Relaxed structures from a DFT study of these cases:
- W on Ga's site with added H near the interface of amorphous HfO2 on amorphous InGa3Zn2O8
- W on Ga's site near the interface of amorphous HfO2 on amorphous InGa3Zn2O8

They can include metastable forms and reference structures, such as a clean host or a free molecule. Learned potentials proposed many of the starting structures, and made any amorphous part.

A periodic cell (Ga29HHf40In10O160WZn20, charge +3, net moment 1 μB), relaxed in r2SCAN:
261
Lattice="11 0 0 0 11 0 0 0 25.96" pbc="T T T"
O 6.373 8.374 0.007
Ga 0.914 4.917 0.192
O 0.653 1.406 0.442
Ga 1.863 9.371 0.55
O 4.395 10.952 0.656
O 4.567 5.748 0.765
O 0.631 8.03 0.812
Zn 4.861 1.856 0.945
O 3.494 8.462 0.927
O 10.309 5.851 0.969
In 9.736 2.452 1.058
O 7.735 9.953 1.363
O 1.869 5.582 1.688
O 7.251 5.858 1.728
Zn 7.331 0.841 1.776
Zn 7.151 7.954 1.789
In 9.823 9.829 1.866
O 1.045 10.36 1.932
Zn 5.758 4.568 2.033
O 3.225 1.972 2.097
Ga 4.576 9.766 2.109
Ga 1.443 1.309 2.16
O 6.234 2.612 2.173
Zn 2.722 3.844 2.32
Ga 0.498 6.812 2.304
In 3.495 6.806 2.444
O 9.134 7.797 2.355
O 9.403 0.875 2.469
O 0.827 3.131 2.541
O 8.91 3.666 2.552
Ga 8.954 5.535 2.553
O 5.317 8.075 2.848
O 5.821 0.046 3.023
O 1.693 7.87 3.241
O 4.185 4.77 3.309
O 3.385 10.186 3.463
O 10.622 5.773 3.59
Zn 4.129 1.049 3.655
Zn 7.541 2.874 3.657
Ga 1.551 9.701 3.71
O 1.185 0.734 4.045
Ga 0.368 4.138 4.038
O 10.288 9.658 4.092
O 8.175 6.022 4.299
In 10.073 0.829 4.49
In 9.062 7.918 4.492
Ga 6.734 10.595 4.529
O 3.63 6.904 4.711
Ga 5.507 7.798 4.712
O 7.115 8.835 4.778
O 7.981 0.975 4.92
O 10.327 2.955 5.031
O 1.829 4.637 5.116
Ga 3.647 5.028 5.084
O 3.675 2.051 5.184
O 6.661 3.538 5.204
Ga 7.299 5.181 5.636
O 1.688 9.396 5.599
O 5.853 6.304 5.752
Ga 2.756 7.98 5.926
O 5.831 0.177 6.041
In 1.965 1.167 5.96
Zn 5.053 2.858 6.189
O 4.546 8.636 6.327
O 10.81 0.349 6.529
O 9.769 7.81 6.455
Zn 10.96 9.324 6.475
Ga 7.404 1.145 6.728
Ga 10.461 3.223 6.83
O 3.951 4.471 6.906
Zn 1.718 5.049 7.107
Ga 4.711 10.279 7.175
O 1.19 2.636 7.266
O 10.789 4.939 7.341
O 8.114 5.192 7.326
O 3.041 0.045 7.427
O 2.064 7.063 7.355
Zn 5.424 7.126 7.423
Ga 9.609 6.338 7.522
O 9.047 2.245 7.565
O 6.251 2.287 7.62
O 8.243 10.684 7.633
Ga 9.858 0.5 8.15
O 6.935 7.678 8.45
O 0.269 9.756 8.55
In 7.666 3.562 8.667
Ga 7.373 9.411 8.692
Ga 2.089 10.2 8.789
O 5.691 10.329 8.768
Ga 4.203 4.509 8.868
Zn 1.852 2.32 8.975
O 4.417 6.478 8.953
Ga 2.625 7.137 9.141
O 10.031 6.924 9.245
Zn 5.413 1.361 9.29
O 3.811 2.684 9.292
O 2.312 5.18 9.333
O 3.379 8.966 9.259
O 6.006 4.53 9.675
Ga 10.499 8.666 9.881
O 2.019 0.56 10
O 9.805 0.865 9.961
O 7.11 1.938 10.056
O 8.668 9.291 10.061
In 6.178 6.623 10.219
O 1.313 7.822 10.434
O 8.795 4.109 10.482
O 0.873 2.85 10.607
Ga 4.506 9.699 10.647
Ga 9.481 5.834 10.656
Ga 1.605 4.499 10.924
O 4.801 0.474 11.038
Zn 0.435 0.551 11.041
Ga 8.234 0.834 10.973
O 8.042 6.795 11.218
O 5.962 8.662 11.174
In 3.296 1.856 11.342
Zn 7.046 3.459 11.454
O 0.054 5.332 11.547
O 10.961 9.582 11.64
O 3.222 3.949 11.724
Ga 7.828 8.69 11.715
O 4.951 6.395 11.975
O 3.121 9.258 12.03
In 10.07 3.103 12.081
H 3.401 6.702 12.241
W 1.399 8.354 12.324
O 7.908 10.538 12.261
O 8.155 2.033 12.473
O 10.77 1.174 12.718
Ga 4.492 4.784 12.704
O 2.56 6.664 12.797
O 5.955 3.728 12.954
O 2.578 1.022 13.06
O 0.026 7.421 13.079
Zn 5.799 7.684 13.18
Zn 9.742 10.589 13.157
O 0.958 3.633 13.306
O 7.67 8.089 13.481
O 9.423 4.497 13.589
Hf 0.217 5.476 13.739
Zn 3.195 10.298 13.719
Hf 7.075 1.049 14.103
Hf 1.196 1.873 14.252
O 1.982 8.64 14.315
O 4.357 5.222 14.53
Zn 8.4 6.822 14.7
O 5.245 1.923 14.844
O 8.648 10.969 14.781
Hf 3.248 6.991 14.895
O 4.967 8.063 14.856
Hf 5.871 3.895 15.129
O 10.371 2.394 15.214
O 7.678 2.596 15.208
O 1.628 5.744 15.195
O 0.483 0.059 15.255
O 6.068 10.608 15.267
O 7.328 5.264 15.476
O 10.098 5.896 15.494
O 3.166 10.584 15.592
O 2.369 2.543 15.684
Hf 9.166 4.011 15.697
Hf 9.782 0.765 16.176
O 7.927 7.776 16.335
Hf 1.414 9.542 16.311
Hf 4.631 0.714 16.367
Hf 6.235 8.896 16.437
O 2.641 7.7 16.698
O 10.948 8.05 16.741
O 0.092 4.022 17.027
Hf 0.699 6.165 16.992
O 5.503 4.035 17.068
Hf 1.963 3.116 17.48
O 5.449 7.304 17.537
O 10.352 10.348 17.548
O 8.508 4.375 17.582
O 6.115 1.281 17.673
O 4.946 9.902 17.739
Hf 6.895 5.753 17.759
Hf 9.182 8.495 17.833
O 9.457 1.822 17.89
O 7.586 9.807 17.865
O 3.611 1.903 17.962
O 2.28 5.064 17.977
O 2.27 10.078 17.986
O 1.044 1.677 18.545
Hf 3.678 8.211 18.477
Hf 5.428 2.921 18.831
Hf 10.055 3.677 18.849
O 10.78 5.82 18.842
O 8.244 6.898 18.776
O 1.704 7.67 19.124
Hf 6.595 0.077 19.3
Hf 10.239 0.473 19.285
Hf 2.804 0.486 19.422
O 6.131 4.89 19.39
O 10.151 8.47 19.623
O 3.881 6.562 19.693
O 7.059 2.182 19.852
Hf 1.829 5.756 19.927
O 4.776 0.995 20.039
O 0.866 3.911 20.14
O 3.48 9.533 20.124
O 8.885 4.552 20.191
O 8.508 10.863 20.159
O 0.896 10.81 20.263
O 4.287 3.494 20.424
O 9.975 2.152 20.465
Hf 9.5 6.505 20.463
Hf 0.946 8.815 20.645
O 6.269 9.809 20.96
O 2.455 1.681 21.133
Hf 4.801 5.386 21.152
O 0.435 6.786 21.315
Hf 7.73 3.324 21.37
O 8.16 7.718 21.385
Hf 0.663 2.412 21.541
O 2.712 5.617 21.738
Hf 4.489 9.09 21.898
Hf 8.197 9.668 21.861
Hf 4.313 2.066 22.017
O 6.682 4.938 21.979
O 5.38 7.217 22.043
O 10.35 9.518 21.997
O 2.377 8.452 22.145
O 9.158 5.64 22.427
O 4.299 0.013 22.542
O 6.318 2.187 22.526
O 4.301 4.011 22.897
O 8.793 2.834 23.009
Hf 7.296 6.695 22.959
O 0.571 3.563 23.141
Hf 1.715 6.784 23.099
O 0.496 1.006 23.242
O 7.281 8.733 23.526
O 8.745 10.804 23.541
Hf 10.746 10.218 23.804
Hf 9.701 4.442 23.936
O 0.408 8.25 23.99
O 4.329 8.954 24.047
O 3.237 1.774 24.058
Hf 7.182 2.2 24.432
O 3.18 6.364 24.417
O 0.377 5.834 24.525
O 5.863 5.963 24.494
Hf 3.984 10.899 24.569
O 6.128 0.333 24.683
Hf 1.333 2.219 24.699
O 8.587 6.508 24.701
Hf 4.211 4.489 24.785
O 1.951 10.369 24.98
O 8.12 3.903 25.156
Hf 7.552 9.987 25.187
O 5.502 3.023 25.413
Hf 10.255 7.402 25.409
Hf 4.704 7.474 25.372
O 9.666 9.437 25.548
O 10.752 3.532 25.552
O 2.404 3.855 25.566
Zn 7.277 5.492 25.824
O 8.244 1.245 25.923

A periodic cell (Ga29HHf40In10O160WZn20, charge +3, net moment 1 μB), relaxed in r2SCAN:
261
Lattice="11 0 0 0 11 0 0 0 25.96" pbc="T T T"
O 6.35 8.376 0.003
Ga 0.89 4.919 0.184
O 0.634 1.42 0.462
Ga 1.843 9.388 0.558
O 4.386 10.955 0.653
O 4.554 5.749 0.76
O 0.572 8.078 0.828
Zn 4.854 1.858 0.94
O 3.472 8.467 0.921
O 10.295 5.866 0.966
In 9.721 2.449 1.063
O 7.726 9.956 1.351
O 1.855 5.599 1.666
O 7.235 5.859 1.727
Zn 7.321 0.843 1.768
Zn 7.136 7.96 1.786
In 9.812 9.827 1.866
O 1.043 10.38 1.95
Zn 5.741 4.574 2.032
O 3.217 1.975 2.093
Ga 4.557 9.775 2.109
Ga 1.435 1.319 2.175
O 6.227 2.622 2.167
Zn 2.712 3.853 2.291
Ga 0.494 6.823 2.297
In 3.487 6.81 2.441
O 9.104 7.796 2.366
O 9.381 0.878 2.483
O 8.917 3.685 2.549
O 0.831 3.142 2.559
Ga 8.948 5.56 2.551
O 5.303 8.085 2.841
O 5.814 0.056 3.013
O 1.699 7.878 3.225
O 4.16 4.772 3.302
O 3.377 10.2 3.474
Zn 7.542 2.902 3.64
O 10.627 5.787 3.587
Zn 4.127 1.063 3.655
Ga 1.541 9.704 3.723
Ga 0.361 4.151 4.047
O 1.168 0.744 4.071
O 10.282 9.66 4.078
O 8.188 6.028 4.305
In 10.061 0.818 4.515
In 9.062 7.928 4.51
Ga 6.733 10.606 4.517
O 3.628 6.897 4.71
Ga 5.504 7.806 4.702
O 7.11 8.848 4.767
O 7.984 0.963 4.954
O 10.335 2.959 5.05
Ga 3.626 5.021 5.083
O 3.671 2.098 5.165
O 6.68 3.549 5.196
O 1.807 4.645 5.155
Ga 7.309 5.193 5.641
O 1.665 9.367 5.599
O 5.867 6.32 5.738
Ga 2.757 7.974 5.923
O 5.795 0.217 6.001
In 1.95 1.248 5.951
Zn 5.072 2.879 6.169
O 4.545 8.649 6.313
O 9.771 7.814 6.475
Zn 10.971 9.314 6.539
O 10.777 0.326 6.584
Ga 7.363 1.134 6.745
Ga 10.448 3.268 6.844
O 3.99 4.479 6.89
Zn 1.7 5.084 7.143
Ga 4.661 10.318 7.11
O 1.167 2.658 7.294
O 8.113 5.205 7.34
O 2.994 0.071 7.385
O 10.771 4.972 7.39
O 2.092 7.076 7.373
Zn 5.479 7.157 7.407
O 6.251 2.319 7.623
O 9.046 2.28 7.58
Ga 9.584 6.374 7.577
O 8.166 10.725 7.732
Ga 9.792 0.56 8.164
O 7.032 7.678 8.382
O 0.319 9.643 8.586
In 7.68 3.579 8.685
O 5.608 10.402 8.715
Ga 4.236 4.51 8.837
Ga 7.272 9.422 8.816
Ga 2.088 10.201 8.76
O 4.48 6.492 8.944
Zn 1.854 2.299 8.984
Ga 2.716 7.143 9.136
O 3.38 8.988 9.233
Zn 5.411 1.437 9.3
O 3.811 2.696 9.283
O 2.356 5.169 9.268
O 10.093 6.939 9.314
O 6.025 4.548 9.674
Ga 10.405 8.705 9.902
O 2.021 0.536 9.996
O 9.853 0.872 9.987
O 7.14 1.943 10.068
O 8.666 9.362 10.096
In 6.246 6.643 10.194
O 8.848 4.111 10.497
Ga 4.617 9.783 10.488
O 1.556 7.615 10.6
O 1.006 2.846 10.679
Ga 9.531 5.828 10.728
O 6.162 8.791 10.782
Ga 1.682 4.549 10.888
O 4.793 0.528 11.034
Ga 8.264 0.839 10.993
Zn 0.467 0.389 11.067
O 8.085 6.813 11.238
In 3.26 1.892 11.362
Zn 7.101 3.465 11.479
O 0.12 5.288 11.574
O 10.984 9.454 11.605
O 3.295 4.014 11.688
Ga 7.817 8.704 11.736
O 5.068 6.627 12.023
O 3.555 9.006 12.05
In 10.164 3.066 12.076
H 4.047 8.149 12.126
O 7.901 10.558 12.306
W 1.318 8.054 12.395
O 8.192 2.043 12.485
Ga 4.481 4.996 12.626
O 10.798 1.096 12.717
O 6 3.971 12.891
O 2.592 0.85 13.016
O 2.318 6.443 12.976
O 10.807 7.389 13.147
Zn 9.746 10.535 13.207
O 1.073 3.533 13.375
Zn 6.034 7.398 13.502
O 7.77 8.117 13.514
O 9.575 4.436 13.602
Zn 3.323 10.156 13.686
Hf 0.399 5.412 13.778
Hf 7.097 1.008 14.105
Hf 1.246 1.74 14.239
O 1.985 8.611 14.206
O 4.421 5.277 14.5
O 5.272 1.987 14.699
Zn 8.619 6.907 14.757
O 8.638 10.921 14.824
Hf 3.232 6.928 14.872
O 4.941 8.06 14.903
Hf 5.964 3.94 15.03
O 7.731 2.585 15.183
O 0.459 10.98 15.229
O 10.467 2.35 15.255
O 5.987 10.663 15.274
O 7.414 5.298 15.395
O 1.72 5.604 15.355
O 10.193 5.897 15.492
O 3.207 10.498 15.568
O 2.545 2.281 15.682
Hf 9.231 4.005 15.675
Hf 9.776 0.756 16.196
Hf 4.488 0.905 16.233
O 7.874 7.794 16.335
Hf 1.425 9.531 16.32
Hf 6.179 8.959 16.479
O 2.613 7.704 16.677
O 10.925 8.065 16.721
O 0.085 4.029 17.02
O 5.538 4.042 16.98
Hf 0.722 6.202 17.053
Hf 1.934 3.103 17.398
O 8.52 4.394 17.547
O 5.423 7.298 17.529
O 5.98 1.28 17.602
O 10.353 10.361 17.564
Hf 6.898 5.773 17.714
Hf 9.159 8.515 17.82
O 7.589 9.859 17.823
O 9.421 1.821 17.891
O 4.962 9.854 17.897
O 3.572 1.965 17.997
O 2.278 4.996 18.043
O 2.239 10.126 17.969
O 1.014 1.749 18.532
Hf 3.669 8.19 18.481
Hf 5.396 2.957 18.778
Hf 10.04 3.681 18.848
O 10.762 5.803 18.845
O 8.238 6.912 18.757
O 1.664 7.63 19.07
Hf 6.484 0.059 19.248
Hf 10.155 0.468 19.306
O 6.096 4.918 19.332
Hf 2.758 0.521 19.423
O 10.142 8.478 19.602
O 3.86 6.584 19.718
O 7.002 2.178 19.788
O 4.718 0.981 20.041
Hf 1.802 5.73 19.956
O 3.345 9.521 20.139
O 8.427 10.856 20.139
O 0.781 3.938 20.224
O 8.845 4.558 20.173
O 0.843 10.841 20.249
O 4.296 3.497 20.418
O 9.912 2.153 20.468
Hf 9.482 6.512 20.458
Hf 0.959 8.827 20.609
O 6.204 9.792 20.933
O 2.415 1.709 21.136
Hf 4.793 5.385 21.148
Hf 7.704 3.294 21.329
O 0.424 6.808 21.3
O 8.123 7.717 21.362
Hf 0.608 2.399 21.559
O 2.696 5.614 21.753
Hf 8.141 9.665 21.837
O 6.68 4.932 21.946
Hf 4.438 9.087 21.893
Hf 4.288 2.067 22.004
O 5.353 7.215 22.049
O 10.315 9.524 21.966
O 2.339 8.456 22.159
O 9.156 5.662 22.422
O 4.261 0.011 22.534
O 6.3 2.175 22.5
O 4.294 4.011 22.891
Hf 7.274 6.692 22.95
O 8.773 2.84 22.98
Hf 1.685 6.787 23.102
O 0.55 3.553 23.159
O 0.46 1.001 23.253
O 7.25 8.728 23.512
O 8.701 10.806 23.514
Hf 10.697 10.211 23.776
Hf 9.68 4.441 23.921
O 0.379 8.255 23.986
O 4.305 8.956 24.04
O 3.215 1.778 24.054
Hf 7.165 2.2 24.413
O 3.153 6.365 24.419
O 0.351 5.839 24.523
O 5.841 5.962 24.485
Hf 3.962 10.904 24.566
O 6.107 0.338 24.672
Hf 1.313 2.212 24.708
O 8.559 6.518 24.698
Hf 4.192 4.487 24.779
O 1.938 10.386 24.991
O 8.088 3.912 25.124
Hf 7.524 9.982 25.175
O 5.484 3.021 25.401
Hf 10.226 7.407 25.405
Hf 4.681 7.475 25.364
O 9.627 9.44 25.523
O 10.723 3.538 25.552
O 2.383 3.853 25.569
Zn 7.255 5.494 25.822
O 8.227 1.259 25.914

A periodic cell (Ga29HHf40In10O160WZn20, charge +2), relaxed in r2SCAN:
261
Lattice="11 0 0 0 11 0 0 0 25.96" pbc="T T T"
O 6.277 8.392 0.008
Ga 0.85 4.851 0.194
O 0.607 1.324 0.361
Ga 1.803 9.356 0.543
O 4.512 5.734 0.727
O 4.269 10.973 0.662
O 0.512 8.065 0.837
O 3.433 8.445 0.91
Zn 4.759 1.876 0.965
O 10.263 5.835 0.955
In 9.732 2.417 1.08
O 7.686 9.953 1.332
Zn 7.272 0.836 1.725
O 1.822 5.501 1.683
O 7.177 5.847 1.709
Zn 7.073 7.955 1.774
In 9.781 9.809 1.82
O 1.04 10.366 1.938
Zn 5.701 4.556 2.046
Ga 1.396 1.279 2.11
O 6.211 2.597 2.126
Ga 4.488 9.748 2.087
O 3.148 2.006 2.16
Ga 0.507 6.772 2.278
O 9.024 7.773 2.328
O 0.597 3.016 2.374
In 3.462 6.74 2.444
O 9.33 0.851 2.479
O 8.916 3.713 2.542
Ga 8.901 5.599 2.51
Zn 2.617 3.819 2.684
O 5.227 8.049 2.842
O 5.766 0.027 2.99
O 1.71 7.841 3.178
O 4.241 4.851 3.359
O 3.344 10.137 3.489
Zn 7.554 2.863 3.571
O 10.592 5.782 3.562
Zn 4.058 0.989 3.663
Ga 1.5 9.653 3.731
Ga 0.158 4.048 3.874
O 10.314 9.622 3.986
O 1.168 0.729 4.077
O 8.187 6.024 4.287
In 10.08 0.755 4.508
In 9.062 7.932 4.471
Ga 6.722 10.589 4.474
O 1.894 4.236 4.576
Ga 5.452 7.807 4.683
O 7.087 8.827 4.709
O 3.499 6.848 4.841
O 8.021 0.878 4.966
O 10.251 2.903 5.009
O 6.664 3.483 5.104
Ga 3.487 4.988 5.14
O 3.711 1.956 5.227
Ga 7.234 5.134 5.525
O 1.624 9.306 5.609
O 5.881 6.348 5.688
O 5.844 0.169 6.004
In 1.934 1.244 5.982
Ga 2.77 7.995 6.048
Zn 5.108 2.835 6.122
O 9.729 7.892 6.441
O 4.582 8.633 6.352
O 10.837 0.291 6.636
Zn 0.018 9.292 6.704
Ga 7.413 1.036 6.751
Ga 10.491 3.336 6.765
O 4.092 4.435 6.83
O 10.568 5.116 7.125
Ga 4.702 10.314 7.135
O 1.129 2.664 7.293
O 7.931 5.158 7.274
O 3.022 0.037 7.404
Zn 5.744 7.202 7.359
Ga 9.181 6.523 7.522
O 6.333 2.291 7.573
O 9.14 2.313 7.596
O 2.098 7.331 7.637
O 8.295 10.728 7.796
Zn 1.037 5.739 8.051
Ga 9.882 0.634 8.219
O 7.412 7.616 8.265
In 7.745 3.559 8.66
Ga 4.254 4.553 8.726
O 0.427 9.614 8.741
O 5.785 10.39 8.651
O 4.659 6.533 8.828
Ga 7.461 9.379 8.864
Ga 2.163 10.278 8.863
Zn 1.808 2.518 9.015
O 10.201 6.775 9.109
Zn 5.507 1.504 9.19
O 3.809 2.77 9.223
Ga 3.026 7.3 9.27
O 3.562 9.155 9.331
O 2.407 5.345 9.435
O 6.052 4.513 9.634
O 2.027 0.714 10.009
O 7.244 1.967 10.047
Ga 10.545 8.483 10.001
O 9.905 0.901 10.069
In 6.367 6.56 10.184
O 8.879 9.35 10.179
O 8.916 4.15 10.502
O 6.39 8.756 10.541
Ga 4.908 9.879 10.462
O 0.82 3.161 10.581
Ga 9.61 5.853 10.657
O 2.118 7.776 10.842
O 4.976 0.647 10.889
Ga 8.284 0.81 11.041
Zn 0.515 0.482 11.122
Ga 1.738 4.654 11.144
O 8.184 6.826 11.179
In 3.434 1.916 11.27
Zn 7.111 3.403 11.47
O 0.251 5.776 11.578
O 3.391 3.998 11.68
O 5.002 6.675 11.815
Ga 7.92 8.72 11.752
In 10.125 3.069 12.031
H 3.684 8.509 11.953
W 0.91 7.907 12.22
O 4.237 9.262 12.233
O 0.596 9.746 12.212
O 7.706 10.576 12.285
O 8.23 2.044 12.499
Ga 4.578 5.071 12.518
O 10.908 1.264 12.782
O 6.094 4.102 12.847
O 2.76 0.946 12.96
O 2.074 6.457 13.036
O 1.172 3.706 13.206
Zn 5.654 7.903 13.22
O 10.539 7.404 13.336
O 7.537 8.077 13.433
Zn 10.429 10.486 13.597
O 9.646 4.323 13.656
Zn 3.253 10.182 13.698
Hf 0.313 5.467 13.893
Hf 7.359 0.796 14.119
Hf 1.45 1.944 14.122
O 2.012 8.649 14.244
O 4.323 5.308 14.379
O 5.651 2.06 14.662
Zn 8.429 6.879 14.671
Hf 3.125 6.966 14.847
O 8.933 10.699 14.77
O 4.852 8.038 14.942
Hf 5.824 4.069 14.962
O 0.617 0.052 15.146
O 8.341 2.153 15.339
O 7.456 5.13 15.325
O 6.082 10.638 15.262
O 1.661 5.562 15.44
O 2.857 2.438 15.504
O 0.035 2.495 15.541
O 10.102 5.923 15.558
O 3.305 10.588 15.589
Hf 9.254 4.002 15.799
Hf 9.882 0.921 16.135
Hf 4.559 1.057 16.104
Hf 1.475 9.524 16.235
O 7.8 7.75 16.302
Hf 6.111 8.915 16.486
O 2.589 7.675 16.691
O 10.931 8.123 16.694
O 5.505 4.016 16.939
O 10.971 4.177 17.146
Hf 0.686 6.26 17.134
Hf 1.808 3.104 17.174
O 5.367 7.226 17.526
O 10.217 10.421 17.475
O 5.91 1.248 17.587
O 8.427 4.373 17.593
Hf 6.842 5.754 17.782
Hf 9.113 8.531 17.754
O 7.523 9.811 17.824
O 9.444 1.883 17.884
O 3.498 2.002 17.891
O 2.203 10.086 17.938
O 4.966 9.735 18.01
O 2.204 4.897 18.066
O 1.019 1.763 18.417
Hf 3.623 8.146 18.497
O 8.201 6.922 18.744
Hf 5.292 2.931 18.761
Hf 9.993 3.7 18.925
O 10.706 5.835 18.918
O 1.598 7.569 19.031
Hf 6.385 10.998 19.227
Hf 10.047 0.438 19.252
Hf 2.67 0.562 19.317
O 6.023 4.892 19.352
O 10.098 8.529 19.544
O 3.788 6.544 19.734
O 6.907 2.166 19.767
O 4.619 0.973 19.977
Hf 1.738 5.678 19.97
O 3.219 9.489 20.137
O 8.338 10.847 20.121
O 8.771 4.578 20.224
O 0.759 10.863 20.178
O 0.683 3.922 20.278
O 9.843 2.116 20.442
O 4.23 3.482 20.423
Hf 9.43 6.543 20.471
Hf 0.932 8.838 20.567
O 6.127 9.793 20.941
O 2.347 1.69 21.092
Hf 4.718 5.365 21.185
Hf 7.593 3.276 21.311
O 0.375 6.833 21.292
O 8.046 7.732 21.343
Hf 0.529 2.319 21.541
O 2.621 5.591 21.771
Hf 8.08 9.672 21.827
Hf 4.354 9.078 21.881
O 10.27 9.517 21.94
Hf 4.201 2.046 21.994
O 6.616 4.927 21.958
O 5.286 7.211 22.033
O 2.264 8.459 22.171
O 6.218 2.153 22.496
O 9.109 5.713 22.453
O 4.202 10.998 22.517
O 8.697 2.827 22.941
O 4.232 3.994 22.896
Hf 7.217 6.7 22.953
O 0.457 3.508 23.121
Hf 1.611 6.783 23.103
O 0.424 0.955 23.215
O 7.188 8.73 23.503
O 8.66 10.788 23.506
Hf 10.656 10.176 23.765
Hf 9.631 4.408 23.887
O 3.151 1.742 24.015
O 0.296 8.219 23.975
O 4.265 8.947 24.02
Hf 7.096 2.199 24.41
O 3.089 6.372 24.414
O 0.292 5.805 24.523
O 5.783 5.97 24.461
Hf 3.904 10.886 24.556
O 6.05 0.323 24.688
Hf 1.251 2.2 24.66
O 8.471 6.564 24.725
Hf 4.127 4.486 24.789
O 1.9 10.299 24.945
O 8.01 3.929 25.065
Hf 7.48 9.973 25.164
Hf 4.624 7.468 25.349
O 5.409 3.005 25.398
Hf 10.169 7.369 25.41
O 10.657 3.502 25.523
O 2.314 3.834 25.476
O 9.587 9.426 25.52
Zn 7.182 5.488 25.806
O 8.192 1.271 25.89
